Relaxed structures from a DFT study of an adlayer of C2H4 on Al/Rh-terminated RhAl(110)

They can include metastable forms and reference structures, such as a clean host or a free molecule. Learned potentials proposed many of the starting structures, and made any amorphous part.

A slab (Al32C14H28Rh32), relaxed in rev-vdW-DF2 with the first 32 atoms held:
106
Lattice="10.3569 0 0 -3.4523 9.7646 0 0 0 22.5" pbc="T T F"
Rh 0.863 1.221 6
Al 3.452 1.221 6
Rh 6.042 1.221 6
Al 8.631 1.221 6
Al 0 3.662 6
Rh 2.589 3.662 6
Al 5.178 3.662 6
Rh 7.768 3.662 6
Rh -0.863 6.103 6
Al 1.726 6.103 6
Rh 4.315 6.103 6
Al 6.905 6.103 6
Al -1.726 8.544 6
Rh 0.863 8.544 6
Al 3.452 8.544 6
Rh 6.042 8.544 6
Al 0 0 8.114
Rh 2.589 0 8.114
Al 5.178 0 8.114
Rh 7.768 0 8.114
Rh -0.863 2.441 8.114
Al 1.726 2.441 8.114
Rh 4.315 2.441 8.114
Al 6.905 2.441 8.114
Al -1.726 4.882 8.114
Rh 0.863 4.882 8.114
Al 3.452 4.882 8.114
Rh 6.042 4.882 8.114
Rh -2.589 7.324 8.114
Al 0 7.324 8.114
Rh 2.589 7.324 8.114
Al 5.179 7.324 8.114
Rh 0.868 1.222 10.239
Rh 6.037 1.218 10.239
Al 0.008 3.655 10.247
Rh 2.6 3.652 10.249
Rh 7.778 3.65 10.184
Rh -0.838 6.095 10.174
Al 1.726 6.102 10.249
Rh 4.291 6.11 10.174
Al 6.905 6.102 10.194
Rh 0.853 8.553 10.249
Al 3.445 8.55 10.247
Rh 6.032 8.555 10.183
Al 3.453 1.22 10.295
Al 8.631 1.22 10.253
Al 5.173 3.651 10.253
Al -1.719 8.554 10.252
Al -1.7 4.886 12.219
Al 5.153 7.319 12.219
Al 5.188 0.005 12.307
Al 1.717 2.435 12.307
Al 6.913 2.483 12.254
Al 3.505 4.894 12.283
Rh 6.079 4.968 12.301
Rh 7.732 7.237 12.298
Al -0.051 7.31 12.283
Al 6.897 9.723 12.253
Rh 9.449 2.469 12.414
Rh 0.858 4.89 12.385
Rh 2.595 7.314 12.385
Rh 4.361 9.735 12.414
Rh 4.375 2.447 12.505
Rh -0.922 9.757 12.505
C 8.437 3.134 14.268
C 1.645 4.259 14.302
C 1.81 7.94 14.304
C 5.375 9.068 14.266
C 6.352 5.604 14.391
C 7.454 6.592 14.386
C 1.889 0.642 14.523
C 5.018 1.792 14.521
H 7.446 2.738 14.509
H 1.566 3.2 14.542
H 8.433 4.202 14.491
H 2.64 4.615 14.541
C 0.533 5.106 14.537
C 2.923 7.093 14.536
H 0.816 7.582 14.543
H 5.379 8 14.489
H 1.888 8.999 14.546
H 6.366 9.464 14.507
C 7.673 0.067 14.584
C -0.766 2.37 14.584
C 4.318 3.005 14.645
C -0.865 9.193 14.644
H 0.82 0.674 14.692
H 6.087 1.761 14.689
H 4.861 3.924 14.839
H 5.406 6.006 14.782
H -1.956 6.192 14.777
H -1.409 8.274 14.837
H 4.514 0.901 14.888
H 2.395 1.532 14.891
H -0.375 4.678 14.937
H 6.577 4.671 14.924
H 3.832 7.522 14.935
H 7.231 7.527 14.916
H 7.804 1.048 15.016
H 9.459 1.388 15.014
H 0.062 2.882 15.05
H 0.728 6.073 14.98
H 2.73 6.125 14.976
H 3.392 9.318 15.05
H 3.35 2.961 15.129
H 0.103 9.234 15.127

A slab (Al32C14H28Rh32), relaxed in rev-vdW-DF2 with the first 32 atoms held:
106
Lattice="10.3569 0 0 -3.4523 9.7646 0 0 0 22.5" pbc="T T F"
Rh 0.863 1.221 6
Al 3.452 1.221 6
Rh 6.042 1.221 6
Al 8.631 1.221 6
Al 0 3.662 6
Rh 2.589 3.662 6
Al 5.178 3.662 6
Rh 7.768 3.662 6
Rh -0.863 6.103 6
Al 1.726 6.103 6
Rh 4.315 6.103 6
Al 6.905 6.103 6
Al -1.726 8.544 6
Rh 0.863 8.544 6
Al 3.452 8.544 6
Rh 6.042 8.544 6
Al 0 0 8.114
Rh 2.589 0 8.114
Al 5.178 0 8.114
Rh 7.768 0 8.114
Rh -0.863 2.441 8.114
Al 1.726 2.441 8.114
Rh 4.315 2.441 8.114
Al 6.905 2.441 8.114
Al -1.726 4.882 8.114
Rh 0.863 4.882 8.114
Al 3.452 4.882 8.114
Rh 6.042 4.882 8.114
Rh -2.589 7.324 8.114
Al 0 7.324 8.114
Rh 2.589 7.324 8.114
Al 5.179 7.324 8.114
Rh 0.842 1.244 10.174
Rh 6.033 1.226 10.243
Al 8.619 1.232 10.247
Rh 2.599 3.657 10.241
Rh 7.758 3.667 10.242
Rh -0.842 6.081 10.174
Al 1.738 6.094 10.246
Rh 4.324 6.099 10.243
Al 6.904 6.097 10.25
Al -1.726 8.544 10.197
Rh 0.879 8.54 10.189
Al 3.452 8.545 10.249
Rh 6.025 8.549 10.189
Al 3.452 1.228 10.25
Al 0 3.663 10.256
Al 5.178 3.662 10.29
Al -0.01 0.026 12.21
Al 0.009 7.299 12.209
Al 1.72 2.405 12.276
Al 6.9 2.439 12.308
Al -1.721 4.92 12.276
Al 3.456 4.886 12.307
Al 5.224 7.33 12.276
Rh -2.507 7.378 12.306
Rh -0.946 9.713 12.306
Al 1.68 9.761 12.276
Rh -0.865 2.447 12.408
Rh 0.868 4.883 12.407
Rh 2.577 7.345 12.394
Rh 4.331 9.749 12.394
Rh 4.293 2.407 12.483
Rh 6.063 4.918 12.482
C 1.697 8.211 14.203
C 5.226 8.903 14.205
C -0.265 1.836 14.423
C 0.276 5.514 14.418
C -2.022 7.865 14.395
H 5.019 7.86 14.424
H 0.649 8.031 14.425
H 6.274 9.092 14.419
C -1.433 9.23 14.395
H 1.913 9.255 14.415
C 4.705 1.722 14.539
C 9.107 2.841 14.525
C 1.261 4.508 14.526
C 5.647 5.608 14.536
C 7.683 0.085 14.573
C 3.773 2.779 14.583
C 6.58 4.552 14.583
C 2.687 7.261 14.573
H 9.829 0.843 14.743
H 0.769 2.038 14.691
H -0.756 5.316 14.694
H 0.541 6.51 14.726
H 1.349 0.219 14.812
H 4.29 0.75 14.786
H 2.264 4.767 14.846
H 6.06 6.581 14.783
H -1.352 7.113 14.814
H 5.731 1.859 14.88
H 2.753 2.51 14.856
H 8.106 2.585 14.855
H 0.966 3.55 14.914
H -0.955 3.805 14.9
H 7.599 4.824 14.856
H 4.62 5.469 14.876
H 7.383 7.783 14.939
H -0.482 9.312 14.941
H 8.013 1.008 15.022
H 6.267 3.582 14.959
H 4.087 3.75 14.958
H 2.354 6.345 15.033
H 3.585 7.621 15.054
H 3.341 9.485 15.066

A slab (Al32C14H28Rh32), relaxed in rev-vdW-DF2 with the first 32 atoms held:
106
Lattice="10.3569 0 0 -3.4523 9.7646 0 0 0 22.5" pbc="T T F"
Rh 0.863 1.221 6
Al 3.452 1.221 6
Rh 6.042 1.221 6
Al 8.631 1.221 6
Al 0 3.662 6
Rh 2.589 3.662 6
Al 5.178 3.662 6
Rh 7.768 3.662 6
Rh -0.863 6.103 6
Al 1.726 6.103 6
Rh 4.315 6.103 6
Al 6.905 6.103 6
Al -1.726 8.544 6
Rh 0.863 8.544 6
Al 3.452 8.544 6
Rh 6.042 8.544 6
Al 0 0 8.114
Rh 2.589 0 8.114
Al 5.178 0 8.114
Rh 7.768 0 8.114
Rh -0.863 2.441 8.114
Al 1.726 2.441 8.114
Rh 4.315 2.441 8.114
Al 6.905 2.441 8.114
Al -1.726 4.882 8.114
Rh 0.863 4.882 8.114
Al 3.452 4.882 8.114
Rh 6.042 4.882 8.114
Rh -2.589 7.324 8.114
Al 0 7.324 8.114
Rh 2.589 7.324 8.114
Al 5.179 7.324 8.114
Rh 0.843 1.249 10.177
Al 3.455 1.23 10.249
Rh 6.038 1.226 10.241
Al 8.62 1.232 10.249
Rh 2.6 3.657 10.249
Rh 7.756 3.666 10.25
Rh -0.843 6.075 10.176
Al 1.736 6.091 10.248
Rh 4.319 6.097 10.242
Al 6.902 6.093 10.249
Al -1.726 8.544 10.19
Rh 0.879 8.538 10.183
Al 3.452 8.544 10.245
Rh 6.026 8.55 10.182
Al 0 3.661 10.262
Al 5.178 3.662 10.295
Al -0.005 0.03 12.203
Al 0.003 7.293 12.202
Al 1.734 2.41 12.291
Al 6.892 2.419 12.32
Al -1.735 4.913 12.29
Al 3.463 4.904 12.32
Al 5.224 7.338 12.258
Rh -2.516 7.382 12.292
Rh -0.939 9.702 12.293
Al 1.68 9.749 12.258
Rh 9.489 2.443 12.416
Rh 0.866 4.878 12.415
Rh 2.56 7.353 12.397
Rh 4.341 9.732 12.397
Rh 4.308 2.392 12.495
Rh 6.046 4.929 12.495
C 1.651 8.214 14.201
C 5.25 8.866 14.2
C -0.266 1.828 14.428
C 0.266 5.486 14.431
H 5.089 7.809 14.422
C -2.02 7.857 14.383
H 0.608 8 14.414
H 6.292 9.079 14.415
C -1.438 9.218 14.384
H 1.807 9.272 14.424
C 9.083 2.813 14.531
C 1.275 4.502 14.527
C 7.692 0.034 14.569
C 4.98 2.058 14.564
C 3.602 2.375 14.585
C 6.749 4.935 14.587
C 5.372 5.257 14.566
C 2.661 7.282 14.569
H 9.834 0.83 14.737
H 0.759 2.043 14.713
H -0.759 5.267 14.713
H 0.519 6.485 14.742
H 1.336 0.202 14.796
H 5.285 1.053 14.838
H 2.898 1.576 14.807
H 8.09 2.508 14.845
H 2.268 4.805 14.842
H 7.457 5.728 14.812
H 5.072 6.263 14.844
H -1.341 7.107 14.792
H 5.688 2.803 14.918
H 1.022 3.532 14.92
H -1.019 3.781 14.925
H 4.662 4.511 14.916
H 7.377 7.759 14.909
H -0.479 9.318 14.91
H 8.011 0.952 15.035
H 3.298 3.342 14.968
H 7.047 3.963 14.963
H 2.342 6.363 15.033
H 3.559 7.649 15.042
H 3.342 9.429 15.04

A slab (Al32C14H28Rh32), relaxed in rev-vdW-DF2 with the first 32 atoms held:
106
Lattice="10.3569 0 0 -3.4523 9.7646 0 0 0 22.5" pbc="T T F"
Rh 0.863 1.221 6
Al 3.452 1.221 6
Rh 6.042 1.221 6
Al 8.631 1.221 6
Al 0 3.662 6
Rh 2.589 3.662 6
Al 5.178 3.662 6
Rh 7.768 3.662 6
Rh -0.863 6.103 6
Al 1.726 6.103 6
Rh 4.315 6.103 6
Al 6.905 6.103 6
Al -1.726 8.544 6
Rh 0.863 8.544 6
Al 3.452 8.544 6
Rh 6.042 8.544 6
Al 0 0 8.114
Rh 2.589 0 8.114
Al 5.178 0 8.114
Rh 7.768 0 8.114
Rh -0.863 2.441 8.114
Al 1.726 2.441 8.114
Rh 4.315 2.441 8.114
Al 6.905 2.441 8.114
Al -1.726 4.882 8.114
Rh 0.863 4.882 8.114
Al 3.452 4.882 8.114
Rh 6.042 4.882 8.114
Rh -2.589 7.324 8.114
Al 0 7.324 8.114
Rh 2.589 7.324 8.114
Al 5.179 7.324 8.114
Rh 0.842 1.244 10.175
Rh 6.034 1.226 10.244
Al 8.621 1.232 10.247
Rh 2.599 3.657 10.241
Rh 7.759 3.667 10.242
Rh -0.841 6.081 10.174
Al 1.74 6.095 10.246
Rh 4.324 6.099 10.242
Al 6.905 6.096 10.249
Al -1.726 8.544 10.197
Rh 0.88 8.54 10.189
Al 3.454 8.546 10.249
Rh 6.026 8.55 10.189
Al 3.453 1.228 10.251
Al 0.001 3.663 10.256
Al 5.179 3.662 10.29
Al -0.009 0.025 12.209
Al 0.01 7.299 12.21
Al 1.722 2.405 12.276
Al 6.902 2.439 12.308
Al -1.72 4.92 12.275
Al 3.458 4.886 12.306
Al 5.225 7.329 12.275
Rh -2.506 7.374 12.305
Rh -0.946 9.709 12.306
Al 1.68 9.76 12.277
Rh -0.861 2.45 12.409
Rh 0.872 4.886 12.406
Rh 2.582 7.349 12.394
Rh 4.336 9.753 12.395
Rh 4.293 2.406 12.484
Rh 6.064 4.917 12.481
C 1.72 8.233 14.205
C 5.249 8.925 14.202
C -0.253 1.859 14.428
C 0.287 5.537 14.412
C -2.03 7.861 14.396
H 5.056 7.881 14.431
H 0.673 8.062 14.437
H 6.297 9.124 14.405
C -1.44 9.226 14.394
H 1.95 9.275 14.408
C 4.698 1.719 14.541
C 9.117 2.863 14.524
C 1.27 4.531 14.526
C 5.639 5.606 14.532
C 7.702 0.1 14.575
C 3.77 2.779 14.583
C 6.578 4.554 14.583
C 2.706 7.276 14.571
H 0.783 2.063 14.688
H -0.744 5.341 14.696
H 0.552 6.537 14.707
H 1.343 0.217 14.809
H 4.281 0.748 14.786
H 9.841 0.87 14.76
H 2.276 4.789 14.839
H 6.048 6.58 14.782
H -1.359 7.111 14.817
H 5.724 1.855 14.883
H 2.749 2.515 14.854
H 8.119 2.606 14.862
H 0.973 3.578 14.927
H -0.949 3.832 14.886
H 7.595 4.831 14.858
H 4.614 5.464 14.871
H 7.374 7.78 14.936
H -0.49 9.307 14.942
H 8.025 1.03 15.011
H 6.268 3.582 14.959
H 4.087 3.749 14.958
H 2.366 6.368 15.043
H 3.614 7.629 15.039
H 3.369 9.494 15.081

A slab (Al32C16H32Rh32), relaxed in rev-vdW-DF2 with the first 32 atoms held:
112
Lattice="10.3569 0 0 -3.4523 9.7646 0 0 0 22.5" pbc="T T F"
Rh 0.863 1.221 6
Al 3.452 1.221 6
Rh 6.042 1.221 6
Al 8.631 1.221 6
Al 0 3.662 6
Rh 2.589 3.662 6
Al 5.178 3.662 6
Rh 7.768 3.662 6
Rh -0.863 6.103 6
Al 1.726 6.103 6
Rh 4.315 6.103 6
Al 6.905 6.103 6
Al -1.726 8.544 6
Rh 0.863 8.544 6
Al 3.452 8.544 6
Rh 6.042 8.544 6
Al 0 0 8.114
Rh 2.589 0 8.114
Al 5.178 0 8.114
Rh 7.768 0 8.114
Rh -0.863 2.441 8.114
Al 1.726 2.441 8.114
Rh 4.315 2.441 8.114
Al 6.905 2.441 8.114
Al -1.726 4.882 8.114
Rh 0.863 4.882 8.114
Al 3.452 4.882 8.114
Rh 6.042 4.882 8.114
Rh -2.589 7.324 8.114
Al 0 7.324 8.114
Rh 2.589 7.324 8.114
Al 5.179 7.324 8.114
Rh 0.862 1.222 10.215
Al 3.453 1.22 10.24
Rh 6.043 1.219 10.215
Al 8.631 1.221 10.24
Al 0 3.662 10.24
Rh 2.591 3.661 10.215
Al 5.179 3.662 10.24
Rh 7.766 3.663 10.214
Rh -0.861 6.102 10.215
Al 1.726 6.103 10.24
Rh 4.314 6.104 10.215
Al 6.905 6.103 10.24
Al -1.726 8.544 10.24
Rh 0.861 8.545 10.215
Al 3.453 8.544 10.24
Rh 6.044 8.543 10.214
Al 0 -0.001 12.244
Al 5.178 0 12.244
Al 1.726 2.441 12.244
Al 6.905 2.441 12.243
Al -1.727 4.882 12.244
Al 3.452 4.882 12.244
Al 0 7.323 12.244
Al 5.178 7.323 12.244
Rh 2.568 0.015 12.395
Rh 4.337 2.426 12.395
Rh 9.472 2.457 12.396
Rh 0.885 4.867 12.396
Rh 6.02 4.897 12.395
Rh -2.568 7.308 12.396
Rh 2.568 7.339 12.396
Rh 4.337 9.749 12.396
C 1.684 0.639 14.278
C 5.22 1.8 14.277
C 8.589 3.08 14.278
C 1.768 4.241 14.279
C 5.136 5.521 14.277
C -1.685 6.682 14.278
C 1.684 7.962 14.279
C 5.22 9.124 14.278
H 0.708 0.257 14.533
H 5.185 0.752 14.532
H 1.717 1.687 14.534
H 6.197 2.181 14.534
H 7.612 2.699 14.533
H 1.733 3.194 14.534
H 8.623 4.128 14.535
H 2.744 4.622 14.536
H 4.159 5.14 14.532
H -1.719 5.634 14.532
H 5.17 6.569 14.533
H -0.708 7.064 14.534
H 0.707 7.58 14.533
H 5.186 8.076 14.533
H 1.717 9.01 14.536
H 6.197 9.505 14.535
C 7.547 0.155 14.56
C -0.643 2.284 14.56
C 4.095 2.596 14.56
C 6.261 4.726 14.56
C 0.642 5.037 14.561
C 2.809 7.167 14.561
C 7.547 7.478 14.56
C -0.643 9.608 14.56
H 3.666 0.329 15.002
H 7.72 1.124 15.002
H 9.542 1.315 15.001
H 3.238 2.11 15
H 0.213 2.77 15.002
H 4.267 3.565 15.002
H 6.089 3.756 15
H -0.215 4.552 15.002
H 7.118 5.211 15.002
H 0.815 6.006 15.003
H 2.637 6.197 15.001
H 6.69 6.993 15.002
H 3.666 7.652 15.003
H -2.637 8.447 15.003
H -0.815 8.638 15.001
H 3.238 9.434 15.001

A slab (Al32C16H32Rh32), relaxed in rev-vdW-DF2 with the first 32 atoms held:
112
Lattice="10.3569 0 0 -3.4523 9.7646 0 0 0 22.5" pbc="T T F"
Rh 0.863 1.221 6
Al 3.452 1.221 6
Rh 6.042 1.221 6
Al 8.631 1.221 6
Al 0 3.662 6
Rh 2.589 3.662 6
Al 5.178 3.662 6
Rh 7.768 3.662 6
Rh -0.863 6.103 6
Al 1.726 6.103 6
Rh 4.315 6.103 6
Al 6.905 6.103 6
Al -1.726 8.544 6
Rh 0.863 8.544 6
Al 3.452 8.544 6
Rh 6.042 8.544 6
Al 0 0 8.114
Rh 2.589 0 8.114
Al 5.178 0 8.114
Rh 7.768 0 8.114
Rh -0.863 2.441 8.114
Al 1.726 2.441 8.114
Rh 4.315 2.441 8.114
Al 6.905 2.441 8.114
Al -1.726 4.882 8.114
Rh 0.863 4.882 8.114
Al 3.452 4.882 8.114
Rh 6.042 4.882 8.114
Rh -2.589 7.324 8.114
Al 0 7.324 8.114
Rh 2.589 7.324 8.114
Al 5.179 7.324 8.114
Rh 0.886 1.187 10.182
Al 3.458 1.221 10.204
Rh 6.04 1.245 10.234
Rh 7.791 3.628 10.182
Al 0.006 3.662 10.204
Rh 2.588 3.686 10.234
Rh -0.864 6.127 10.234
Rh 4.338 6.069 10.182
Al 6.911 6.104 10.204
Rh 0.886 8.51 10.183
Al 3.458 8.545 10.204
Rh 6.04 8.568 10.234
Al 8.623 1.202 10.262
Al 5.171 3.644 10.262
Al 1.719 6.085 10.262
Al -1.734 8.526 10.262
Al 5.156 0.016 12.247
Rh -0.824 2.424 12.212
Al 1.704 2.457 12.247
Rh 6.08 4.865 12.212
Al 8.608 4.898 12.247
Rh 2.628 7.306 12.211
Al 5.156 7.34 12.247
Rh -0.824 9.747 12.212
Rh 4.249 2.439 12.383
Rh 0.797 4.88 12.384
Rh 7.702 7.321 12.383
Rh 4.25 9.762 12.383
Al 0.049 0.063 12.606
Al 6.953 2.505 12.606
Al 3.501 4.946 12.607
Al 0.049 7.387 12.607
C 6.391 0.032 14.209
C 2.939 2.473 14.209
C -0.513 4.914 14.209
C 6.391 7.355 14.208
H 5.862 0.969 14.313
C -0.13 1.953 14.266
H 2.41 3.41 14.313
C 6.774 4.394 14.266
H -1.042 5.851 14.313
C 3.321 6.835 14.266
H 5.862 8.292 14.313
C -0.131 9.276 14.266
H 4.074 0.237 14.544
H 2.389 1.589 14.499
H 0.622 2.678 14.544
H -1.063 4.03 14.499
H 7.527 5.119 14.544
H 5.841 6.471 14.499
H 4.074 7.56 14.544
H 2.389 8.912 14.499
C 7.749 0.076 14.566
C 0.23 0.581 14.623
H 9.266 2.26 14.647
C 4.297 2.517 14.566
C 7.134 3.021 14.623
H 5.813 4.701 14.647
C 0.844 4.958 14.566
C 3.682 5.463 14.624
H 2.361 7.142 14.646
C -2.608 7.399 14.566
C 0.23 7.904 14.624
H -1.092 9.584 14.646
H 8.139 1.028 14.888
H 4.687 3.469 14.888
H 1.234 5.91 14.889
H -2.219 8.352 14.888
H 4.673 1.677 15.149
H 1.22 4.119 15.149
H -2.232 6.56 15.15
H 4.672 9.001 15.149
H 1.179 0.528 15.162
H 8.084 2.969 15.161
H 4.631 5.41 15.162
H 1.179 7.851 15.162
H 9.858 0.078 15.257
H 6.406 2.518 15.257
H 2.953 4.96 15.257
H -0.499 7.401 15.257
